Relaxed structures: amorphous Al40.5Y36Si13.5Ti10 oxide

A learned potential made each cell by melting and quenching, and set its density. DFT then relaxed only the atoms.

A cell of the glass (Al13O50Si4Ti3Y11), relaxed in r2SCAN:
81
Lattice="10.0816 0 0 0 10.0816 0 0 0 10.0816" pbc="T T T"
Al 5.333 8.071 0.026
O 8.34 4.393 0.089
O 5.084 1.753 0.243
O 8.521 7.057 0.174
O 2.377 1.614 0.47
O 7.684 1.62 0.497
Y 8.428 9.3 0.649
Ti 7.268 5.881 0.789
O 4.042 9.206 0.867
O 5.829 4.185 1.065
Al 3.936 0.95 1.312
Si 1.806 6.241 1.386
O 0.452 9.918 1.416
Al 6.321 2.405 1.474
O 9.946 2.527 1.471
O 0.426 5.467 1.577
O 6.025 7.462 1.627
O 1.83 7.786 1.941
Al 1.17 1.465 2.063
O 3 5.501 2.214
O 4.828 1.983 2.635
O 7.589 5.75 2.681
O 2.799 0.48 2.761
O 8.404 8.498 2.811
O 7.312 3.004 2.861
Y 9.223 4.002 2.877
O 1.927 2.895 3.077
Y 3.813 8.237 3.202
Y 5.708 4.441 3.349
Ti 6.85 7.634 3.32
Y 0.401 8.821 3.436
Al 2.445 4.501 3.593
O 0.339 0.943 3.73
Al 3.401 1.972 3.747
O 5.811 9.153 3.673
O 5.052 6.533 3.946
O 3.838 3.771 4.4
O 1.345 5.368 4.642
O 2.139 7.875 4.692
Si 9.747 1.512 5.067
O 9.316 3.063 5.064
O 7.041 7.339 5.345
O 3.479 1.327 5.378
O 8.569 0.49 5.49
O 6.258 4.736 5.54
O 9.899 7.44 5.458
Si 1.319 6.732 5.556
Al 5.375 6.414 5.726
Y 6.386 9.926 5.66
O 4.599 8.089 6.06
O 6.33 1.954 6.347
O 0.673 1.089 6.363
Al 8.424 7.281 6.448
Y 4.538 3.332 6.53
Al 2.423 1.011 6.716
Y 7.745 3.711 6.719
O 4.27 5.604 6.939
O 1.673 6.436 7.142
O 8.091 8.884 7.237
O 8.62 5.776 7.345
Si 4.045 8.81 7.394
Ti 9.3 0.189 7.477
O 2.567 9.508 7.493
O 5.088 10.011 7.535
O 2.869 2.306 7.784
O 8.629 1.762 8.225
Al 3.107 6.103 8.223
O 6.009 3.581 8.31
Y 6.346 1.24 8.722
O 3.973 7.763 8.68
O 0.006 9.506 8.891
O 0.564 3.482 9.161
O 3.397 4.487 9.215
Y 9.916 5.637 9.169
Al 2.268 2.963 9.292
Al 5.191 4.531 9.534
O 5.801 6.235 9.622
O 6.558 9.247 9.69
O 1.917 6.581 9.817
Al 9.106 2.709 10.006
Y 1.911 9.092 10.037

A cell of the glass (Al13O50Si4Ti3Y11), relaxed in r2SCAN:
81
Lattice="10.0816 0 0 0 10.0816 0 0 0 10.0816" pbc="T T T"
O 6.654 8.398 0.007
Al 6.606 5.42 0.072
O 6.916 3.675 0.175
O 8.226 6.023 0.219
O 9.374 0.028 0.337
Y 4.46 7.894 0.53
O 0.552 5.928 0.693
O 9.541 2.896 1.091
O 7.004 1.337 1.231
O 1.133 8.44 1.193
Si 1.005 2.492 1.386
O 5.491 5.964 1.353
Y 8.289 8.364 1.411
Si 6.624 2.876 1.569
O 3.65 9.602 1.57
Si 1.335 6.872 1.727
Y 3.668 4.532 1.769
O 2.921 6.653 1.794
O 5.036 2.815 1.94
O 1.252 1.079 2.166
Al 2.052 9.624 2.197
Y 9.241 4.779 2.276
O 1.659 3.633 2.394
Y 5.209 0.601 2.544
O 7.409 3.538 2.835
O 8.136 6.652 2.835
O 6.552 8.909 2.805
O 9.095 9.565 3.122
O 0.656 6.541 3.188
Y 5.903 6.982 3.783
O 1.732 9.214 3.849
O 9.998 2.282 4.145
O 3.841 4.756 4.094
Ti 0.192 0.469 4.231
O 3.788 1.138 4.22
Al 7.645 9.544 4.2
O 4.154 8.119 4.324
Al 9.072 6.787 4.369
O 6.507 0.849 4.54
Y 2.036 2.927 4.774
O 8.811 4.993 4.755
Y 7.902 2.788 4.967
O 7.731 7.939 5.015
Y 2.263 6.66 5.125
Al 3.113 9.522 5.081
O 8.859 0.243 5.439
Al 5.047 1.3 5.505
O 1.565 0.775 5.645
Al 4.785 4.584 5.599
O 1.203 4.694 5.585
O 6.131 5.733 5.698
O 0.068 7.174 5.725
O 5.481 2.975 5.798
O 2.547 8.367 6.396
O 4.245 0.087 6.465
Ti 9.7 4.852 6.512
O 3.646 5.348 6.694
O 8.859 3.297 6.85
Y 8.911 8.625 6.899
Al 6.768 6.339 7.225
O 2.085 2.7 7.319
Al 1.522 1.061 7.395
O 6.7 8.089 7.477
O 8.483 6.068 7.57
Al 3.513 8.981 7.764
O 10.015 0.505 8.023
O 7.316 0.317 8.305
Al 3.959 5.74 8.341
O 0.55 4.86 8.352
O 5.778 5.717 8.589
O 2.237 9.978 8.578
Al 1.909 3.723 8.744
O 3.491 7.371 8.738
Si 6.368 9.172 8.674
O 9.932 7.867 8.862
O 4.816 9.478 8.899
Al 9.623 6.086 9.191
Y 8.442 1.759 9.447
Ti 0.595 9.417 9.42
O 3.267 4.609 9.479
O 1.666 2.489 10

A cell of the glass (Al12O50Si4Ti3Y12), relaxed in r2SCAN:
81
Lattice="10.1185 0 0 0 10.1185 0 0 0 10.1185" pbc="T T T"
Y 4.318 4.935 0.117
O 5.068 7.076 0.317
Y 0.93 8.679 0.318
Y 7.816 3.82 0.405
O 1.437 5.716 0.447
O 9.248 0.261 0.513
Al 0.239 1.528 0.952
O 6.954 1.628 0.982
O 7.83 6.057 0.963
O 1.631 0.637 1.459
O 0.148 3.261 1.52
O 5.713 3.782 1.497
O 7.196 8.667 1.526
Al 7.865 0.196 1.607
O 4.092 1.417 1.635
O 2.489 7.724 1.664
Y 4.879 8.768 1.817
Si 2.058 6.169 1.89
Al 8.284 7.339 2.026
O 9.841 8.073 2.039
O 3.455 5.317 2.164
Ti 5.469 2.181 2.365
O 8.787 0.703 3.12
O 1.07 5.62 3.067
O 6.318 0.548 3.163
Al 0.327 4.022 3.224
Y 2.57 1.09 3.442
O 3.763 9.433 3.568
O 8.843 3.967 3.786
O 8.106 7.066 3.772
O 5.565 7.641 3.789
O 4.485 2.504 4.019
Y 9.783 8.821 4.105
Si 7.55 0.793 4.224
O 1.471 3.03 4.184
Y 3.982 4.702 4.216
O 6.345 5.087 4.204
Si 6.693 6.682 4.457
O 1.278 10.017 4.678
Al 4.22 8.328 4.817
Al 7.574 3.907 4.913
O 7.128 2.16 5.02
O 3.565 6.726 5.159
O 7.893 9.682 5.193
Al 1.659 3.059 5.979
O 2.653 4.488 6.119
O 6.616 6.871 6.079
O 10.014 8.086 6.173
Y 4.956 1.763 6.328
O 4.127 9.279 6.311
O 5.31 4.023 6.372
O 2.72 1.707 6.454
O 7.859 4.503 6.584
Al 3.032 6.082 6.703
Y 1.764 9.779 6.78
O 0.12 2.948 6.911
O 0.305 5.648 6.928
Ti 6.1 5.349 7.216
Y 8.194 8.965 7.297
Al 9.379 4.417 7.435
Si 0.464 7.15 7.383
O 2.083 7.401 7.401
O 6.366 0.27 7.571
O 9.853 0.263 7.57
O 4.412 6.141 7.834
Al 9.63 1.82 8.223
Y 4.686 8.509 8.357
O 4.965 2.256 8.628
O 6.857 7.801 8.569
O 9.881 7.74 8.704
O 7.981 2.209 8.79
O 2.573 9.594 8.941
Ti 6.303 1.194 9.148
O 6.476 5.059 9.092
O 9.548 4.367 9.182
O 0.746 2.098 9.468
Y 3.087 1.426 9.77
O 2.697 3.612 9.787
Al 6.722 6.734 9.897
O 5.178 9.993 9.951
Al 0.981 4.037 10.054

A cell of the glass (Al13O50Si4Ti3Y11), relaxed in r2SCAN:
81
Lattice="10.0816 0 0 0 10.0816 0 0 0 10.0816" pbc="T T T"
Ti 8.951 0.169 0.172
O 8.764 4.1 0.246
O 3.674 4.928 0.269
O 7.551 1.451 0.432
O 8.691 6.778 0.352
Y 6.614 7.746 0.589
O 0.351 1.19 0.662
O 1.316 8.088 0.829
O 4.092 1.388 0.989
O 1.049 4.54 1.163
Al 9.831 7.487 1.461
Y 2.323 0.349 1.582
O 5.923 9.643 1.642
O 8.961 9.07 1.733
Ti 2.747 4.752 1.805
Al 9.26 4.568 1.96
Y 5.936 2.116 2.066
O 5.717 7.012 2.545
O 9.607 6.213 2.734
O 4.668 4.057 2.844
O 2.411 3.104 2.889
O 7.407 4.36 2.862
Al 5.136 8.745 2.933
O 2.734 6.16 3.014
O 3.458 9.238 3.063
O 9.681 3.369 3.179
Al 5.93 5.348 3.188
O 0.923 0.689 3.573
O 7.525 1.538 3.718
Y 8.901 9.874 3.893
Al 0.854 2.442 4.036
O 4.589 1.708 4.054
Si 3.646 3.051 4.059
O 0.959 7.921 4.236
Al 8.194 3.249 4.335
Si 2.197 6.813 4.41
O 6.101 9.049 4.399
Al 9.726 6.438 4.532
O 6.053 5.899 4.924
O 8.464 7.675 4.955
Y 2.48 9.748 4.971
O 2.307 2.502 5.149
O 1.299 5.665 5.184
Al 6.684 7.555 5.174
O 4.06 4.125 5.252
O 9.592 2.362 5.37
O 8.856 5.002 5.408
O 3.285 7.547 5.361
O 6.701 3.259 5.5
Y 6.177 1.037 5.607
Al 5.602 4.551 6.02
O 8.359 0.116 6.13
O 1.072 0.386 6.713
Al 9.604 1.249 6.73
Y 2.402 4.113 6.734
O 6.344 7.895 6.85
O 3.791 10.075 6.906
Si 9.045 4.848 7.017
Y 4.188 7.723 7.511
Y 8.378 8.426 7.522
O 0.346 4.206 7.566
O 4.689 4.963 7.565
Al 2.428 0.757 7.796
O 6.343 1.483 7.847
O 8.873 6.269 7.819
O 7.804 4.125 7.863
O 2.358 2.46 8.219
O 2.083 7.488 8.274
O 9.151 1.73 8.396
Ti 7.355 2.516 8.91
O 10.013 9.068 8.988
Al 5.092 4.715 9.331
Si 1.453 8.508 9.317
O 7.493 9.303 9.306
O 2.395 9.897 9.335
Al 8.126 5.478 9.367
O 4.874 8.33 9.417
Y 5.286 0.306 9.577
Y 0.605 3.052 9.566
O 6.413 5.836 9.588
O 5.892 3.224 9.838

A cell of the glass (Al12O49Si5Ti3Y10), relaxed in r2SCAN:
79
Lattice="10.0069 0 0 0 10.0069 0 0 0 10.0069" pbc="T T T"
Ti 0.721 5.363 0.025
Si 8.931 1.456 0.142
O 8.919 4.367 0.208
Si 3.811 6.595 0.173
O 6.989 7.57 0.162
O 2.199 6.683 0.299
O 5.712 0.18 0.738
O 4.417 5.23 0.722
O 1.774 4.12 0.87
O 4.251 7.896 1.032
Al 5.085 3.689 1.126
O 2.681 0.458 1.172
O 9.869 6.68 1.199
Ti 6.009 8.46 1.301
Y 1.589 8.644 1.367
O 8.64 1.905 1.714
Al 8.415 3.689 1.768
O 6.631 3.977 1.993
O 3.912 2.955 2.254
O 9.243 8.841 2.408
Al 2.522 4.018 2.496
Si 9.054 7.229 2.496
Y 4.314 0.631 2.566
O 7.496 6.75 2.774
O 6.02 9.06 3.06
O 8.887 4.555 3.188
O 2.905 8.859 3.33
Y 8.066 0.415 3.447
O 1.144 3.338 3.366
Ti 6.795 5.17 3.538
O 2.387 5.487 3.539
O 9.976 6.802 3.803
Al 0.523 5.063 3.883
O 5.133 5.523 3.952
O 1.118 0.486 4.079
O 6 1.354 4.117
Al 0.745 2.113 4.548
Si 2.253 9.494 4.667
Al 3.619 6.076 4.813
O 9.049 1.89 4.934
O 7.07 3.95 5.074
O 7.91 9.104 5.144
Y 5.734 9.198 5.321
O 3.456 0.384 5.422
Al 6.145 2.455 5.464
O 0.247 4.804 5.622
O 4.24 7.563 5.576
Y 9.453 7.831 5.799
O 1.64 8.515 5.824
O 1.686 2.556 5.944
Al 8.497 4.599 6.003
O 7.944 6.244 6.173
O 3.021 5.225 6.251
O 4.702 2.779 6.392
Al 8.672 1.624 6.646
O 6.921 1.402 6.689
Al 3.175 1.879 6.679
Al 1.594 4.267 6.824
O 9.637 0.366 7.344
O 8.758 3.355 7.257
Y 3.273 8.512 7.465
O 5.613 8.935 7.568
Y 4.5 4.46 7.931
O 2.668 3.287 7.968
O 8.986 7.977 8.002
O 3.485 0.743 8.06
Y 6.905 7.113 8.1
O 0.831 5.182 8.281
O 6.683 4.85 8.362
Y 5.726 0.939 8.641
O 4.241 6.705 8.604
Si 9.759 9.295 8.564
Al 7.998 3.794 8.8
O 1.273 8.975 9.021
O 7.65 2.126 9.348
O 0.315 1.995 9.645
O 4.843 2.814 9.632
Y 2.429 2.046 9.763
O 8.878 9.864 9.858

A cell of the glass (Al12O50Si4Ti3Y12), relaxed in r2SCAN:
81
Lattice="10.1185 0 0 0 10.1185 0 0 0 10.1185" pbc="T T T"
Ti 5.538 0.312 0.101
Si 7.324 7.468 0.232
O 0.333 1.018 0.487
O 9.819 3.62 0.477
O 6.4 3.948 0.884
O 8.347 6.402 0.918
O 3.949 10.09 0.935
O 3.851 4.826 0.985
Al 1.284 7.562 1.062
O 6.913 8.736 1.102
Al 5.48 5.411 1.206
O 0.531 5.939 1.317
Y 8.515 0.24 1.602
O 6.364 0.975 1.66
Y 2.428 1.505 1.814
O 2.794 7.28 1.827
Al 6.611 2.66 2.045
O 0.055 8.409 2.074
O 8.355 2.355 2.254
Al 9.679 3.475 2.289
O 4.289 2.432 2.496
O 5.617 6.509 2.55
O 1.253 3.253 2.667
Y 2.501 5.232 2.702
Al 9.448 6.477 2.685
Y 4.088 8.612 2.776
O 8.784 4.777 3.162
O 2.258 9.889 3.173
Al 0.631 9.36 3.498
O 9.537 0.479 3.678
O 6.308 3.196 3.81
O 8.253 7.394 3.759
O 0.779 6.312 3.862
Si 4.645 2.962 3.955
Al 6.5 7.053 3.951
O 3.914 4.345 4.306
O 5.649 8.553 4.394
Al 7.663 4.273 4.495
O 3.282 7.063 4.598
O 4.238 1.857 5.091
O 6.656 5.642 5.097
O 0.37 8.582 5.06
Ti 1.685 7.069 5.342
Al 8.955 7.753 5.369
Y 9.473 1.287 5.704
O 8.599 3.376 5.711
O 1.481 1.847 5.919
Si 3.067 1.924 6.299
Y 4.239 5.341 6.275
O 9.289 6.285 6.263
O 7.705 8.489 6.382
Y 5.499 9.422 6.387
O 1.957 5.609 6.458
O 7.306 0.869 6.932
Y 0.144 4.426 6.995
O 5.341 7.22 7.037
O 3.477 0.544 7.082
O 3.308 3.314 7.105
O 2.045 8.059 7.059
Y 7.338 6.174 7.341
O 9.831 9.979 7.5
O 5.815 4.358 7.715
Ti 8.157 9.665 8.013
Y 1.758 9.828 8.23
O 9.924 2.494 8.271
Al 1.911 6.753 8.282
Y 7.265 2.802 8.457
O 8.443 4.779 8.622
O 3.55 6.149 8.595
Al 4.82 7.359 8.715
O 0.735 5.576 8.799
O 5.212 9.079 8.801
O 7.967 7.879 8.907
Y 4.01 3.705 9.211
O 5.322 1.883 9.316
O 7.754 0.58 9.489
O 1.547 8.075 9.546
Si 0.475 2.413 9.743
O 2.116 2.536 9.762
O 5.943 6.591 9.927
Al 9.56 5.325 9.99
